Relaxed surfaces of GaSiO3 (C2/c)

Miller indices refer to the conventional cell with roughly a = 9.7 Å, b = 8.9 Å, c = 5.3 Å, beta = 106.5°. A slab's termination, or an adsorbate's site, needn't be the most stable one. Unless it was free, the lattice is the bulk crystal's, which may come from another functional.

A (110) slab (8 Ga, 24 O and 8 Si atoms), relaxed in r2SCAN:
40
Lattice="5.3562 0 0 1.3581 6.4608 0 0 0 28.2362" pbc="T T F"
Ga 0.975 0.996 6.311
O 1.654 5.996 7.163
O 5.59 4.198 8.474
Si 1.595 5.091 8.485
O 2.9 4.123 8.59
Si 4.291 3.931 9.424
O 1.551 6.09 9.813
O 4.409 2.442 10.038
Ga 4.072 0.659 10.503
O 4.309 5.255 10.471
O 2.317 1.133 11.178
Ga 2.706 5.796 11.487
O 2.137 3.923 11.583
O 4.996 0.293 12.149
Si 2.311 2.442 12.18
Ga 5.378 4.52 12.656
O 3.709 2.339 13.04
O 1.035 2.216 13.203
Si 4.998 1.377 13.397
O 3.231 5.882 13.355
Si 3.075 5.331 14.84
O 4.841 0.826 14.881
O 1.682 4.493 15.033
O 4.364 4.37 15.197
Ga 2.694 2.189 15.58
Si 5.761 4.267 16.056
O 3.076 6.416 16.087
Ga 5.367 0.913 16.749
O 5.935 2.786 16.654
O 5.756 5.576 17.059
Ga 4.001 6.05 17.733
O 3.763 1.453 17.765
O 3.664 4.267 18.198
O 1.165 0.619 18.423
Si 3.782 2.778 18.812
O 5.172 2.586 19.646
Si 1.121 1.618 19.751
O 2.483 2.511 19.762
O 1.062 0.712 21.073
Ga 1.741 5.713 21.925

A (100) slab (20 Ga, 60 O and 20 Si atoms), relaxed in r2SCAN with the first 36 atoms held:
100
Lattice="5.3562 0 0 0 8.96 0 0 0 39.168" pbc="T T F"
O 1.011 3.866 15.962
O 3.689 5.095 15.962
O 3.214 2.261 16.281
O 0.536 6.699 16.281
O 1.667 0.09 16.396
O 4.345 8.87 16.396
Si 3.053 0.791 16.907
Si 0.375 8.169 16.907
Si 1.021 3.689 17.606
Si 3.699 5.271 17.606
O 2.407 4.39 18.116
O 5.085 4.57 18.116
O 0.86 2.219 18.232
O 3.538 6.741 18.232
O 3.063 0.615 18.551
O 0.385 8.346 18.551
Ga 1.377 0.921 19.584
Ga 4.055 2.619 19.584
Ga 1.377 6.341 19.584
Ga 4.055 8.039 19.584
O 5.047 0.615 20.617
O 2.369 8.346 20.617
O 1.894 2.219 20.936
O 4.572 6.741 20.936
O 0.347 4.39 21.052
O 3.025 4.57 21.052
Si 1.733 3.689 21.562
Si 4.411 5.271 21.562
Si 5.057 0.791 22.261
Si 2.379 8.169 22.261
O 1.087 0.09 22.772
O 3.765 8.87 22.772
O 4.896 2.261 22.887
O 2.218 6.699 22.887
O 1.743 3.866 23.206
O 4.421 5.095 23.206
O 4.196 0.061 7.197
O 1.518 8.899 7.197
O 0.246 2.27 7.614
O 2.924 6.69 7.614
Si 0.214 0.685 7.812
Si 2.892 8.275 7.812
Ga 0.889 3.819 8.338
Ga 3.567 5.141 8.338
O 0.17 0.346 9.432
O 2.848 8.614 9.432
Ga 3.993 0.681 10.634
Ga 1.315 8.279 10.634
O 2.237 0.694 11.545
O 4.474 2.237 11.484
O 1.796 6.723 11.484
O 4.915 8.266 11.545
O 2.971 4.411 11.579
O 0.293 4.549 11.579
Si 4.348 3.717 12.108
Si 1.67 5.243 12.108
Si 2.238 0.807 13.17
Si 4.916 8.153 13.17
O 3.649 0.129 13.64
O 0.971 8.831 13.64
O 2.067 2.286 13.714
O 4.745 6.674 13.714
O 4.345 3.872 13.782
O 1.667 5.088 13.782
Ga 2.71 3.596 14.91
Ga 0.032 5.364 14.91
Ga 5.32 1.939 14.981
Ga 2.642 7.021 14.981
Ga 2.791 1.939 24.187
Ga 0.112 7.021 24.187
Ga 0.044 3.596 24.258
Ga 2.722 5.364 24.258
O 3.765 3.872 25.386
O 1.087 5.088 25.386
O 4.461 0.129 25.528
O 0.687 2.286 25.454
O 3.365 6.674 25.454
O 1.783 8.831 25.528
Si 0.517 0.807 25.998
Si 3.195 8.153 25.998
Si 3.762 3.717 27.06
Si 1.084 5.243 27.06
O 0.517 0.694 27.623
O 5.139 4.411 27.589
O 2.461 4.549 27.589
O 3.195 8.266 27.623
O 3.636 2.237 27.684
O 0.958 6.723 27.684
Ga 4.117 0.681 28.534
Ga 1.439 8.279 28.534
O 2.584 0.346 29.736
O 5.262 8.614 29.736
Ga 1.865 3.819 30.83
Ga 4.543 5.141 30.83
Si 2.541 0.685 31.356
Si 5.219 8.275 31.356
O 2.508 2.27 31.554
O 5.186 6.69 31.554
O 3.914 0.061 31.971
O 1.236 8.899 31.971
